Relaxed point defects in SnBa2O4 (I4/mmm)

Each is one defect in a periodic cell, named by the atoms that it adds and removes. Nearby atoms may have rearranged, and its site needn't be the most stable one. Unless it was free, the lattice is the bulk crystal's, which may come from another functional.

Ba in place of one O atom (Ba19O35Sn9, charge +3, atomic moments summing to 0.5 μB), loosely relaxed in r2SCAN:
63
Lattice="-6.2381 -6.2381 -6.6563 -6.2381 6.2381 -6.6563 6.2381 -6.2381 -6.6563" pbc="T T T"
O -8.275 -4.005 -15.5
O -4.117 -8.312 -15.408
O -4.117 -4.165 -15.408
Ba -2.06 -10.403 -15.307
Ba -2.06 -6.238 -15.304
Ba -2.06 -2.073 -15.306
Ba -10.392 -2.048 -15.257
Ba -6.189 -2.042 -15.261
Ba -5.752 -6.24 -15.126
O -2.062 -8.237 -13.401
O -6.209 -4.196 -13.375
O -2.062 -4.239 -13.4
Sn -4.147 -8.325 -13.344
O -4.08 -6.238 -13.29
O -0.055 -6.238 -13.289
Sn -4.148 -4.151 -13.344
O -8.291 -2.103 -13.329
O -4.102 -2.089 -13.3
Sn -4.111 0 -13.252
Sn -0.011 0 -13.303
O 0.005 -10.395 -13.234
O 0.005 -2.081 -13.235
O -10.411 0 -13.24
O -2.04 0 -12.822
Ba -2.088 -9.851 -11.473
Ba -2.087 -2.617 -11.47
Ba -6.237 -6.237 -11.361
Ba -2.064 -6.24 -11.371
Ba -10.268 -2.181 -11.418
Ba -6.243 -2.105 -11.406
O -4.159 -8.263 -11.28
O 0.036 -8.266 -11.275
O -4.157 -4.212 -11.28
O 0.035 -4.21 -11.276
O -8.277 0 -11.279
O -4.321 0.001 -11.178
Ba -2.083 -0.006 -10.046
O -2.036 -2.237 -8.841
O -2.111 -6.239 -8.719
O 2.283 -6.238 -8.653
O -6.251 -2.115 -8.731
O -6.251 2.114 -8.731
Ba -4.155 -4.191 -8.6
Ba 0.05 -4.197 -8.605
Ba -4.628 -0.002 -8.516
O -2.045 0 -7.115
Sn -2.052 -2.049 -6.766
Sn -2.052 2.049 -6.768
Sn -2.049 -6.239 -6.669
O 0.047 -6.238 -6.715
O -2.053 -4.136 -6.672
Sn -6.209 -2.084 -6.676
O -4.139 -2.053 -6.725
O 0.029 -2.043 -6.718
Sn -6.208 2.084 -6.676
O -4.139 2.052 -6.726
O 2.136 -4.149 -6.644
Ba -4.029 -4.058 -4.762
Ba -0.005 -4.133 -4.75
O -2.075 -1.96 -4.695
Ba -4.121 0 -4.706
O -2.075 1.961 -4.697
O -0.115 -0.001 -2.016

Ba in place of one Sn atom (Ba19O36Sn8, charge -2), loosely relaxed in r2SCAN:
63
Lattice="-6.2381 -6.2381 -6.6563 -6.2381 6.2381 -6.6563 6.2381 -6.2381 -6.6563" pbc="T T T"
Ba -6.228 -6.241 -19.956
O -8.349 -4.123 -15.386
O -4.127 -4.135 -15.388
Ba -2.085 -6.242 -15.281
Ba -10.397 -2.076 -15.26
Ba -6.233 -2.096 -15.282
Ba -2.066 -2.059 -15.262
Ba -6.233 -6.242 -15.116
Sn -4.144 -8.329 -13.316
O -2.091 -8.273 -13.312
O -4.123 -6.241 -13.313
O 0.006 -6.241 -13.3
Sn -8.321 -4.154 -13.316
Sn -4.145 -4.154 -13.315
O -2.091 -4.206 -13.316
O -6.234 -4.139 -13.313
O -8.269 -2.099 -13.317
O -4.204 -2.101 -13.316
O -6.234 -0.004 -13.312
O -2.336 -0.006 -13.318
Ba -6.232 -6.242 -11.504
Ba -2.086 -6.238 -11.35
Ba -2.063 -2.067 -11.366
Ba -6.235 -2.096 -11.35
O 0.007 -8.217 -11.217
O 0.008 -4.252 -11.223
O -8.352 -4.122 -11.246
O -4.128 -4.135 -11.242
O -8.217 -0.003 -11.22
O -4.265 -0.003 -11.218
O -0.07 -0.024 -10.805
O -1.963 -6.242 -8.761
O 1.968 -6.241 -8.758
O -6.23 -1.962 -8.757
O -6.233 1.951 -8.762
O -2.11 -2.12 -8.728
O 2.107 -2.106 -8.732
Ba -4.171 -4.167 -8.604
Ba 4.179 -4.184 -8.606
Ba 0.005 -4.148 -8.627
Ba -4.139 -0.005 -8.626
O -3.892 -6.241 -6.676
Sn -1.974 -6.241 -6.663
Sn 1.983 -6.242 -6.66
O -2.029 -4.146 -6.658
O 2.036 -4.144 -6.658
O -6.229 -3.9 -6.667
Sn -2.083 -2.092 -6.659
O 0.004 -2.108 -6.658
Sn -6.234 -1.981 -6.658
O -4.137 -2.034 -6.656
O -2.095 -0.004 -6.655
Sn -6.234 1.975 -6.665
O -4.138 2.028 -6.662
O -6.228 3.895 -6.694
Ba -4.163 -4.164 -4.716
Ba 0.005 -4.151 -4.694
Ba 4.173 -4.178 -4.713
Ba -4.138 -0.002 -4.692
Ba -4.167 4.16 -4.714
O -2.11 -2.122 -4.588
O 2.111 -2.109 -4.585
O -0.086 0.039 -2.499

Ba in place of one Sn atom (Ba19O36Sn8, charge -1, atomic moments summing to 0.9 μB), loosely relaxed in r2SCAN:
63
Lattice="-6.2381 -6.2381 -6.6563 -6.2381 6.2381 -6.6563 6.2381 -6.2381 -6.6563" pbc="T T T"
O -4.145 -4.15 -15.395
Ba -2.083 -6.24 -15.286
Ba -6.236 -2.09 -15.286
Ba -10.362 -2.113 -15.241
Ba -2.109 -2.108 -15.24
O -2.104 -8.27 -13.314
O -4.169 -6.241 -13.313
O 0.001 -6.24 -13.299
O -6.236 -4.178 -13.313
Sn -4.16 -4.166 -13.315
O -2.104 -4.211 -13.316
O -8.265 -2.11 -13.316
O -4.209 -2.111 -13.315
O -6.237 -0.004 -13.309
Ba 0.001 -0.002 -13.304
Ba -6.233 -6.241 -11.483
Ba -2.105 -2.112 -11.391
Ba -2.084 -6.24 -11.346
Ba -6.236 -2.089 -11.345
O 0.003 -8.225 -11.221
O 0.002 -4.246 -11.226
O -4.144 -4.149 -11.235
O -8.224 -0.002 -11.225
O -4.255 -0.003 -11.222
O -0.01 -0.018 -10.902
O -1.968 -6.241 -8.756
O 1.974 -6.241 -8.753
O -6.236 -1.97 -8.752
O -6.236 1.957 -8.756
O -2.089 -2.096 -8.739
O 2.092 -2.094 -8.74
O -2.091 2.091 -8.738
Ba 0.002 -4.154 -8.63
Ba -4.128 -4.129 -8.583
Ba 4.133 -4.135 -8.582
Ba -4.15 -0.003 -8.629
Ba 0.004 -0.003 -8.483
O -3.9 -6.24 -6.676
Sn -1.977 -6.241 -6.662
Sn 1.98 -6.241 -6.659
O 3.903 -6.243 -6.665
O -2.026 -4.134 -6.66
O 2.03 -4.134 -6.659
O -6.231 -3.903 -6.667
Sn -2.072 -2.078 -6.66
O 0.002 -2.066 -6.657
Sn 2.078 -2.078 -6.66
Sn -6.235 -1.98 -6.659
O -4.129 -2.028 -6.658
O -2.061 -0.003 -6.656
Sn -6.236 1.977 -6.663
O -4.129 2.024 -6.659
Sn -2.072 2.071 -6.659
O -6.232 3.899 -6.691
Ba 0.002 -4.156 -4.689
Ba -4.125 -4.13 -4.735
Ba 4.131 -4.134 -4.735
Ba -4.149 -0.002 -4.689
Ba -4.128 4.124 -4.736
O -2.092 -2.099 -4.579
O 2.095 -2.096 -4.58
O -2.092 2.093 -4.579
O -0.019 0.016 -2.403

Sn in place of one O atom (Ba18O35Sn10, charge +2), loosely relaxed in r2SCAN:
63
Lattice="-6.2381 -6.2381 -6.6563 -6.2381 6.2381 -6.6563 6.2381 -6.2381 -6.6563" pbc="T T T"
Sn -6.188 -6.239 -19.899
O -6.192 -6.13 -17.872
O -4.233 -8.092 -15.368
O -4.039 -4.16 -15.323
Ba -10.344 -2.097 -15.264
Ba -6.206 -6.211 -15.219
Ba -2.063 -6.215 -15.216
Ba -6.207 -2.107 -15.219
Ba -2.061 -2.102 -15.216
O -6.194 -4.16 -13.352
Sn -4.135 -8.31 -13.307
O -2.03 -8.316 -13.338
Sn -8.295 -4.16 -13.322
Sn -4.105 -4.16 -13.266
O -8.328 -2.071 -13.313
Sn -8.261 -0.013 -13.253
O -6.209 -0.015 -13.255
Sn -4.134 -0.01 -13.306
Sn 0.05 -8.316 -13.243
O -4.105 -6.235 -13.219
O -2.005 -4.159 -13.231
O -4.107 -2.085 -13.219
Ba -10.398 -1.839 -11.47
Ba -2.064 -6.256 -11.35
Ba -6.22 -6.19 -11.357
Ba -6.219 -2.13 -11.357
Ba -2.065 -2.064 -11.35
O -8.159 -4.16 -11.306
O -4.08 -8.395 -11.249
O 0.043 -8.426 -11.217
O -4.111 -4.161 -11.205
O 0.085 -4.16 -11.178
O -8.302 -0.026 -11.198
O -4.084 0.076 -11.248
Ba 2.655 -4.16 -9.457
O 2.007 -6.465 -8.712
O -2.051 -6.213 -8.672
O -6.027 -6.094 -8.691
O -6.03 -2.228 -8.689
O -2.05 -2.106 -8.672
O -6.173 2.079 -8.654
O -2.118 2.078 -8.717
Ba -3.895 -4.158 -8.613
Ba -4.105 0.019 -8.607
Ba -0.302 -4.159 -8.515
Sn -7.116 -4.158 -8.24
O 2.026 -4.16 -6.817
O 4.208 -6.248 -6.674
O -2.089 -0.011 -6.658
O -4.119 -6.148 -6.608
O -2.038 -4.16 -6.552
O -4.121 -2.17 -6.609
Sn -2.023 -2.068 -6.597
O 0.029 -2.066 -6.597
O -6.18 -0.043 -6.643
Sn -6.177 2.079 -6.594
O -4.124 2.078 -6.554
O -6.178 4.202 -6.641
Ba -4.158 -0.24 -4.814
Ba 0.068 -4.16 -4.661
Ba 4.125 -4.16 -4.706
Ba -4.059 -4.159 -4.616
O -2.066 -2.055 -4.542

Sn in place of one O atom (Ba18O35Sn10, charge +4), loosely relaxed in r2SCAN:
63
Lattice="-6.2381 -6.2381 -6.6563 -6.2381 6.2381 -6.6563 6.2381 -6.2381 -6.6563" pbc="T T T"
O -4.145 -8.323 -15.403
O -4.142 -4.152 -15.402
Ba -2.082 -10.377 -15.313
Ba -2.056 -6.239 -15.303
Ba -2.082 -2.1 -15.313
Ba -6.142 -2.022 -15.262
Ba -5.884 -6.238 -15.055
O -8.299 -2.13 -13.495
O -2.063 -8.259 -13.411
O -6.24 -4.155 -13.403
Sn -4.154 -4.155 -13.351
O -2.062 -4.218 -13.41
O -4.079 -6.238 -13.293
O -0.039 -6.239 -13.294
O -4.108 -2.071 -13.272
Sn -4.066 0 -13.274
O 0.009 -10.455 -13.186
O 0.008 -2.022 -13.189
O -10.468 0 -13.197
O -6.149 -0.001 -13.228
O -2 0.001 -13.138
Ba -2.105 -9.894 -11.466
Ba -2.103 -2.582 -11.466
Ba -6.225 -6.238 -11.385
Ba -2.062 -6.239 -11.385
Ba -10.283 -2.158 -11.403
Ba -6.255 -2.13 -11.389
O -4.178 -8.276 -11.295
O 0.019 -8.284 -11.275
O -4.178 -4.201 -11.295
O 0.022 -4.193 -11.277
O -8.307 -4.083 -11.291
O -8.305 -0.001 -11.326
O -3.895 0.001 -11.084
Sn -2.012 -0.001 -10.159
O -2.167 -1.696 -8.86
O -2.167 1.696 -8.861
O -2.078 -6.24 -8.724
O 2.169 -6.239 -8.676
O -6.224 -2.154 -8.714
O -6.223 2.152 -8.714
Ba -4.177 -4.163 -8.63
Ba 0.095 -4.216 -8.607
Ba -4.176 4.163 -8.631
Ba -4.492 -0.001 -8.461
O -2.062 -4.108 -6.838
Sn -2.049 -6.238 -6.697
Sn -6.212 -2.089 -6.67
O -4.141 -2.085 -6.695
O -0.002 -2.082 -6.746
Sn 2.083 -2.083 -6.695
Sn -2.073 -2.034 -6.696
Sn -2.073 2.034 -6.696
Sn -6.212 2.088 -6.671
O -4.14 2.085 -6.696
O 2.128 -4.167 -6.617
O -2.055 0 -6.579
Ba -4.044 -4.081 -4.745
Ba -0.016 -4.109 -4.733
Ba -4.137 0 -4.69
O -2.069 -2.154 -4.635
O -0.007 0 -2.166
Sn -0.016 0 -0.181

Sn in place of one O atom (Ba18O35Sn10, charge +6), loosely relaxed in r2SCAN:
63
Lattice="-6.2381 -6.2381 -6.6563 -6.2381 6.2381 -6.6563 6.2381 -6.2381 -6.6563" pbc="T T T"
Ba -2.091 -10.326 -15.37
O -4.155 -4.12 -15.408
Ba -2.091 -2.152 -15.37
Ba -2.099 -6.239 -15.332
Ba -6.175 -2.048 -15.311
Ba -5.807 -6.238 -15.178
O -8.331 -2.149 -13.562
O -6.262 -4.137 -13.453
O -2.093 -8.23 -13.4
Sn -4.178 -4.154 -13.362
O -2.092 -4.247 -13.398
O -0.151 -10.462 -13.268
O -4.144 -6.239 -13.313
O -0.043 -6.238 -13.319
O -4.029 -2.013 -13.27
O -0.15 -2.014 -13.268
O -10.451 0 -13.254
O -6.207 -0.001 -13.246
Ba -2.093 -2.616 -11.45
Ba -2.092 -9.86 -11.45
Ba -2.093 -6.239 -11.416
Ba -6.331 -2.166 -11.422
O -8.334 0.001 -11.372
O 0.049 -8.298 -11.317
O -4.234 -4.175 -11.316
O 0.051 -4.178 -11.317
O -8.331 -4.099 -11.324
O -3.658 0 -11.25
O -0.53 0 -11.252
Sn -2.095 0 -10.027
O -2.093 -1.662 -8.953
O -2.094 1.662 -8.953
O -2.089 -6.239 -8.762
O -6.269 -2.119 -8.751
O 2.082 -2.12 -8.752
O -6.269 2.117 -8.751
O 2.288 -6.238 -8.667
Ba -4.245 -4.184 -8.654
Ba 0.063 -4.191 -8.655
Ba -4.244 4.184 -8.654
Ba -4.619 0 -8.533
O -2.093 -4.089 -6.906
O -4.158 -2.088 -6.799
O -0.024 -2.101 -6.797
O -4.157 2.089 -6.799
Sn -6.197 -6.238 -6.682
Sn -2.091 -6.238 -6.74
Sn 2.015 -6.239 -6.681
Sn -6.245 -2.082 -6.705
Sn 2.06 -2.085 -6.706
Sn -2.091 -2.03 -6.709
O -2.076 0 -6.668
Sn -2.091 2.03 -6.709
Sn -6.244 2.082 -6.705
O 2.21 -4.226 -6.613
Ba -4.093 -4.071 -4.767
Ba -0.093 -4.072 -4.766
Ba -4.093 4.072 -4.767
O -2.093 -2.138 -4.668
O 2.005 -2.064 -4.661
Ba -4.15 0.001 -4.726
Ba -0.03 0 -4.724
O -0.237 -0.001 -2.01

Sn in place of one O atom (Ba18O35Sn10, charge -2), loosely relaxed in r2SCAN:
63
Lattice="-6.2381 -6.2381 -6.6563 -6.2381 6.2381 -6.6563 6.2381 -6.2381 -6.6563" pbc="T T T"
Ba -2.147 -6.237 -15.308
O -4.082 -4.08 -15.313
Ba -6.239 -2.146 -15.31
Ba -2.103 -2.102 -15.258
O -2.081 -8.284 -13.302
O -2.081 -4.192 -13.301
Sn -4.144 -4.143 -13.277
O -8.286 -2.079 -13.305
O -4.192 -2.079 -13.302
O -4.106 -6.238 -13.237
O -6.239 -4.106 -13.229
Ba -2.031 -6.238 -11.374
Ba -2.19 -2.189 -11.353
Ba -6.239 -2.028 -11.375
O 0 -8.264 -11.286
Ba -6.238 -6.237 -11.312
O -0.001 -4.214 -11.285
O -8.262 0 -11.288
O -4.217 0 -11.286
O -4.186 -8.282 -11.222
O -4.187 -4.193 -11.221
Sn 0.001 -0.005 -10.893
O -1.954 -6.238 -8.781
O 1.956 -6.239 -8.78
O -6.239 -1.955 -8.781
O -6.239 1.959 -8.781
Ba -0.001 -4.093 -8.654
O -2.158 -2.154 -8.657
O 2.157 -2.158 -8.657
Ba -4.095 0.001 -8.652
O -2.157 2.153 -8.655
Ba -4.136 -4.134 -8.603
Ba 4.135 -4.137 -8.602
Ba -4.138 4.135 -8.602
Ba -0.003 0.001 -8.116
O -4.062 -6.238 -6.894
O 4.061 -6.238 -6.887
O -6.238 -4.061 -6.889
O -6.239 4.06 -6.884
Sn -2.052 -6.238 -6.707
O -0.001 -6.238 -6.682
Sn 2.05 -6.238 -6.705
Sn -6.239 -2.052 -6.705
O -6.239 0 -6.682
Sn -6.239 2.051 -6.704
O -2.047 -4.158 -6.648
O 2.045 -4.158 -6.647
Sn -2.095 -2.094 -6.621
O -0.001 -2.132 -6.574
Sn 2.094 -2.094 -6.621
O -4.159 -2.045 -6.645
O -2.134 0 -6.576
O -4.159 2.046 -6.646
Sn -2.096 2.095 -6.62
Ba -0.001 -4.209 -4.718
Ba -4.045 -4.045 -4.696
Ba 4.045 -4.047 -4.697
Ba -4.209 0.001 -4.717
Ba -4.049 4.046 -4.697
O -2.052 -2.045 -4.565
O -2.052 2.048 -4.565
O -0.002 -0.002 -2.159
Sn 0 0 -0.144

Sn in place of one O atom (Ba18O35Sn10, charge +3, atomic moments summing to 0.7 μB), loosely relaxed in r2SCAN:
63
Lattice="-6.2381 -6.2381 -6.6563 -6.2381 6.2381 -6.6563 6.2381 -6.2381 -6.6563" pbc="T T T"
Sn -6.228 -6.239 -19.952
O -4.146 -8.316 -15.414
O -4.145 -4.161 -15.414
Ba -2.048 -10.41 -15.281
Ba -2.059 -6.239 -15.317
Ba -2.048 -2.068 -15.282
Ba -6.143 -2.026 -15.272
Ba -5.895 -6.238 -15.112
O -8.284 -2.136 -13.488
O -2.073 -8.244 -13.415
O -6.237 -4.171 -13.405
Sn -4.161 -4.163 -13.358
O -2.073 -4.234 -13.415
O 0.011 -10.373 -13.264
O -4.108 -6.238 -13.299
O -0.041 -6.239 -13.282
O -4.118 -2.083 -13.281
O 0.011 -2.104 -13.266
Sn -4.085 0 -13.276
O -6.151 0 -13.236
O -2.06 -0.001 -13.149
Ba -2.086 -9.896 -11.48
Ba -2.087 -2.583 -11.482
Ba -2.069 -6.237 -11.386
Ba -10.278 -2.146 -11.42
Ba -6.251 -2.123 -11.389
O -4.173 -8.272 -11.291
O 0.008 -8.27 -11.272
Ba -6.225 -6.238 -11.348
O -4.175 -4.204 -11.291
O 0.009 -4.208 -11.272
O -8.29 -4.1 -11.281
O -8.286 0.002 -11.326
O -4.01 -0.001 -11.084
Sn -2.093 0.001 -10.154
O -1.989 -6.238 -8.754
O -2.177 -1.743 -8.847
O -2.179 1.745 -8.846
O 2.144 -6.239 -8.687
O -6.225 -2.099 -8.733
O -6.225 2.096 -8.733
Ba -4.195 -4.184 -8.607
Ba 0.094 -4.212 -8.616
Ba -4.195 4.182 -8.607
Ba -4.498 0 -8.444
O -2.046 -4.102 -6.831
O -4.111 -6.239 -6.669
Sn -2.026 -6.238 -6.714
Sn -6.214 -2.074 -6.677
O -4.136 -2.07 -6.676
O 0.001 -2.066 -6.749
Sn 2.077 -2.076 -6.701
Sn -2.067 -2.033 -6.694
Sn -2.067 2.034 -6.694
Sn -6.214 2.073 -6.678
O -4.137 2.07 -6.676
O 2.12 -4.156 -6.623
O -2.043 0 -6.582
Ba -4.039 -4.091 -4.764
Ba -0.012 -4.116 -4.733
Ba -4.135 0 -4.682
O -2.052 -2.137 -4.625
O -0.019 0 -2.032

Sn in place of one O atom (Ba18O35Sn10, charge +1, atomic moments summing to 0.9 μB), loosely relaxed in r2SCAN:
63
Lattice="-6.2381 -6.2381 -6.6563 -6.2381 6.2381 -6.6563 6.2381 -6.2381 -6.6563" pbc="T T T"
Sn -6.195 -6.221 -19.883
O -6.182 -6.199 -17.819
O -4.259 -8.11 -15.366
O -4.033 -4.16 -15.34
Ba -10.361 -2.072 -15.263
Ba -6.219 -6.222 -15.217
Ba -2.07 -6.221 -15.214
Ba -6.218 -2.096 -15.216
Ba -2.07 -2.097 -15.214
O -6.205 -4.159 -13.365
Sn -4.149 -8.3 -13.292
O -2.09 -8.223 -13.291
Sn -8.304 -4.16 -13.346
Sn -4.116 -4.159 -13.278
O -8.331 -2.077 -13.325
O -2.089 -0.093 -13.289
O -6.215 -0.009 -13.25
Sn -4.148 -0.019 -13.291
Sn 0.041 -8.335 -13.225
O -4.141 -6.222 -13.229
O -2.013 -4.16 -13.241
O -4.139 -2.097 -13.23
Sn -8.263 -0.018 -13.245
O -10.327 0.056 -13.249
Ba -10.408 -1.878 -11.465
Ba -2.068 -6.253 -11.352
Ba -6.226 -6.182 -11.373
Ba -6.225 -2.138 -11.373
Ba -2.068 -2.067 -11.352
O -8.187 -4.16 -11.325
O 0.053 -8.354 -11.16
O -4.095 -4.159 -11.215
O 0.082 -4.16 -11.188
O -8.294 -0.033 -11.185
O -4.114 0.08 -11.229
Ba 2.751 -4.159 -9.384
O -5.941 -6.094 -8.791
O -5.94 -2.23 -8.791
O 1.98 -6.445 -8.709
O -2.027 -6.209 -8.673
O -2.029 -2.112 -8.672
O -6.196 2.079 -8.666
O -2.121 2.077 -8.744
Ba -3.859 -4.161 -8.625
Ba -4.122 -0.009 -8.606
Ba -0.264 -4.16 -8.514
Sn -6.993 -4.158 -8.219
O 2.024 -4.16 -6.782
O -6.183 -0.048 -6.659
O -2.093 -0.005 -6.668
O -6.184 4.206 -6.656
O -4.09 -2.138 -6.593
Sn -2.026 -2.064 -6.589
O 0.022 -2.072 -6.594
Sn -6.186 2.079 -6.608
O -4.134 2.079 -6.584
O -2.025 -4.16 -6.548
Ba -4.171 -0.202 -4.809
Ba 0.06 -4.16 -4.653
Ba 4.119 -4.159 -4.721
Ba -4.071 -4.16 -4.628
O 2.123 -2.162 -4.574
O -2.057 -2.051 -4.529

Sn in place of one O atom (Ba18O35Sn10, charge +5, atomic moments summing to 0.7 μB), loosely relaxed in r2SCAN:
63
Lattice="-6.2381 -6.2381 -6.6563 -6.2381 6.2381 -6.6563 6.2381 -6.2381 -6.6563" pbc="T T T"
Ba -2.092 -10.325 -15.381
O -4.152 -4.137 -15.415
Ba -2.092 -2.153 -15.381
Ba -2.097 -6.239 -15.332
Ba -6.162 -2.027 -15.298
Ba -5.82 -6.238 -15.165
O -8.329 -2.141 -13.547
O -2.092 -8.233 -13.404
Sn -4.176 -4.156 -13.36
O -2.092 -4.244 -13.403
O -6.264 -4.146 -13.444
O -0.109 -10.424 -13.29
O -4.126 -6.238 -13.309
O -0.058 -6.238 -13.311
O -4.073 -2.052 -13.291
O -0.109 -2.053 -13.288
O -10.503 0 -13.249
O -6.156 0 -13.247
Ba -2.091 -9.892 -11.475
Ba -2.092 -2.585 -11.475
Ba -2.093 -6.239 -11.406
Ba -6.304 -2.146 -11.435
O -8.332 0.002 -11.369
O 0.033 -8.29 -11.308
O -4.219 -4.183 -11.308
O 0.034 -4.186 -11.308
O -8.33 -4.095 -11.323
O -3.71 0 -11.173
O -0.476 0 -11.167
Sn -2.095 0 -10.006
O -2.092 -1.692 -8.94
O -2.092 1.693 -8.94
O -6.271 -2.098 -8.758
O 2.084 -2.102 -8.758
O -6.272 2.097 -8.758
O -2.093 -6.239 -8.749
O 2.21 -6.239 -8.736
Ba -4.26 -4.206 -8.64
Ba 0.076 -4.211 -8.642
Ba -4.26 4.206 -8.641
Ba -4.595 0 -8.518
O -2.091 -4.097 -6.891
O -4.158 -2.088 -6.788
O -0.026 -2.092 -6.788
O -4.158 2.089 -6.789
Sn -2.092 -6.238 -6.731
Sn 2.121 -6.238 -6.705
Sn 6.172 -6.238 -6.7
Sn -6.247 -2.081 -6.704
Sn 2.062 -2.082 -6.704
Sn -2.092 -2.032 -6.708
O -2.087 0 -6.674
Sn -2.092 2.032 -6.707
Sn -6.247 2.082 -6.704
O 2.166 -4.186 -6.635
Ba -4.12 -4.093 -4.78
Ba -0.065 -4.093 -4.779
Ba -4.119 4.092 -4.779
O -2.092 -2.143 -4.667
O 2.02 -2.055 -4.652
Ba -4.149 0 -4.741
Ba -0.032 0 -4.74
O -0.155 -0.001 -2.076

Sn in place of one O atom (Ba18O35Sn10, charge -1, atomic moments summing to 0.6 μB), loosely relaxed in r2SCAN:
63
Lattice="-6.2381 -6.2381 -6.6563 -6.2381 6.2381 -6.6563 6.2381 -6.2381 -6.6563" pbc="T T T"
Sn -6.238 -6.236 -17.589
O -4.104 -8.352 -15.328
Ba -2.118 -6.238 -15.293
O -4.105 -4.125 -15.328
Ba -10.366 -2.107 -15.263
Ba -6.239 -2.138 -15.301
Ba -2.112 -2.106 -15.262
O -2.082 -8.293 -13.304
O -2.082 -4.184 -13.304
Sn -4.145 -4.146 -13.286
O -8.291 -2.082 -13.317
O -4.186 -2.082 -13.316
O -4.119 -6.238 -13.223
O -6.239 -4.111 -13.221
Ba -2.198 -10.265 -11.365
Ba -2.032 -6.238 -11.371
Ba -2.196 -2.21 -11.365
Ba -6.239 -2.034 -11.374
O 0 -8.292 -11.287
O -0.001 -4.184 -11.287
O -8.302 0.001 -11.28
O -4.177 0 -11.278
O -4.162 -8.306 -11.227
O -4.162 -4.168 -11.227
O -1.985 -6.238 -8.767
O 1.987 -6.239 -8.766
O -6.238 -1.953 -8.778
O -6.239 1.955 -8.777
O -2.136 -2.112 -8.672
O -2.135 2.111 -8.671
Ba -4.127 -4.131 -8.607
Ba 0 -4.101 -8.644
Ba 4.126 -4.132 -8.606
Ba -4.123 0.001 -8.636
Ba -0.001 0.001 -8.101
O -6.238 -4.075 -6.897
O -6.239 4.075 -6.894
O -4.086 -6.238 -6.819
O 4.085 -6.238 -6.814
Sn -2.059 -6.238 -6.697
O -0.001 -6.238 -6.664
Sn 2.058 -6.238 -6.695
O -2.053 -4.156 -6.661
O 2.052 -4.156 -6.66
Sn -6.239 -2.058 -6.706
O -6.239 0 -6.663
Sn -6.239 2.058 -6.706
O -4.158 -2.054 -6.647
Sn -2.094 -2.092 -6.629
O -0.001 -2.127 -6.566
Sn 2.093 -2.092 -6.63
O -2.121 0 -6.565
O -4.158 2.055 -6.648
Sn -2.094 2.092 -6.629
Ba -0.001 -4.203 -4.718
Ba -4.042 -4.027 -4.709
Ba -4.207 0 -4.715
Ba 0 0 -4.657
Ba -4.042 4.027 -4.709
O -2.078 -2.07 -4.57
O -2.078 2.069 -4.57
O -0.002 -0.002 -2.179
Sn 0 0 -0.186

Sn in place of one Ba atom (Ba17O36Sn10, charge +2), loosely relaxed in r2SCAN:
63
Lattice="-6.2381 -6.2381 -6.6563 -6.2381 6.2381 -6.6563 6.2381 -6.2381 -6.6563" pbc="T T T"
O -3.96 -8.514 -15.385
O -3.96 -3.96 -15.385
Ba -2.059 -6.239 -15.272
Ba -6.244 -2.059 -15.268
Ba -2.076 -2.081 -15.286
O -4.37 -6.238 -13.696
O -6.238 -4.371 -13.699
Sn -4.118 -4.118 -13.37
Sn 0 -8.314 -13.27
Sn 0 -4.163 -13.269
Sn -8.314 0 -13.27
Sn -4.162 0.001 -13.27
O -0.001 -10.466 -13.156
O -2.072 -8.277 -13.228
O -2.072 -4.199 -13.228
O -8.277 -2.072 -13.228
O -4.199 -2.072 -13.229
O 0.001 -2.01 -13.158
O -10.466 -0.001 -13.158
O -2.011 0 -13.157
Ba -2.079 -6.237 -11.326
O -4.278 -4.272 -11.344
Ba -10.419 -2.054 -11.279
Ba -6.242 -2.076 -11.328
Ba -2.052 -2.054 -11.28
O 0 -8.28 -11.218
O -0.001 -4.194 -11.218
O -8.28 0.003 -11.219
O -4.196 0.001 -11.218
O -0.001 0 -10.023
O -6.238 -6.237 -8.805
O -2.175 -6.238 -8.666
O 2.175 -6.241 -8.667
O -2.28 -2.276 -8.73
O -6.237 -2.176 -8.666
O -6.237 2.173 -8.665
O -2.28 2.275 -8.73
Ba -4.157 -4.159 -8.629
Ba -0.001 -4.18 -8.614
Ba 4.158 -4.158 -8.632
Ba -4.18 0 -8.611
Ba -4.157 4.158 -8.631
Sn 0.001 0 -8.079
O -0.001 -1.867 -7.044
O -1.868 0 -7.04
O 0 -6.238 -6.687
Sn -2.121 -2.12 -6.715
Sn 2.12 -2.12 -6.714
O -6.239 0 -6.686
Sn -2.121 2.121 -6.715
O -2.038 -4.165 -6.573
O 2.039 -4.165 -6.574
O -4.167 -2.04 -6.57
O -4.167 2.039 -6.571
Ba 0 -4.159 -4.67
O -1.964 -1.961 -4.689
O 1.963 -1.964 -4.689
Ba -4.163 0.003 -4.673
Ba 0.002 -0.001 -4.702
O -1.961 1.961 -4.69
Ba -4.183 -4.187 -4.625
Ba 4.184 -4.184 -4.622
Sn 0 0 -0.168
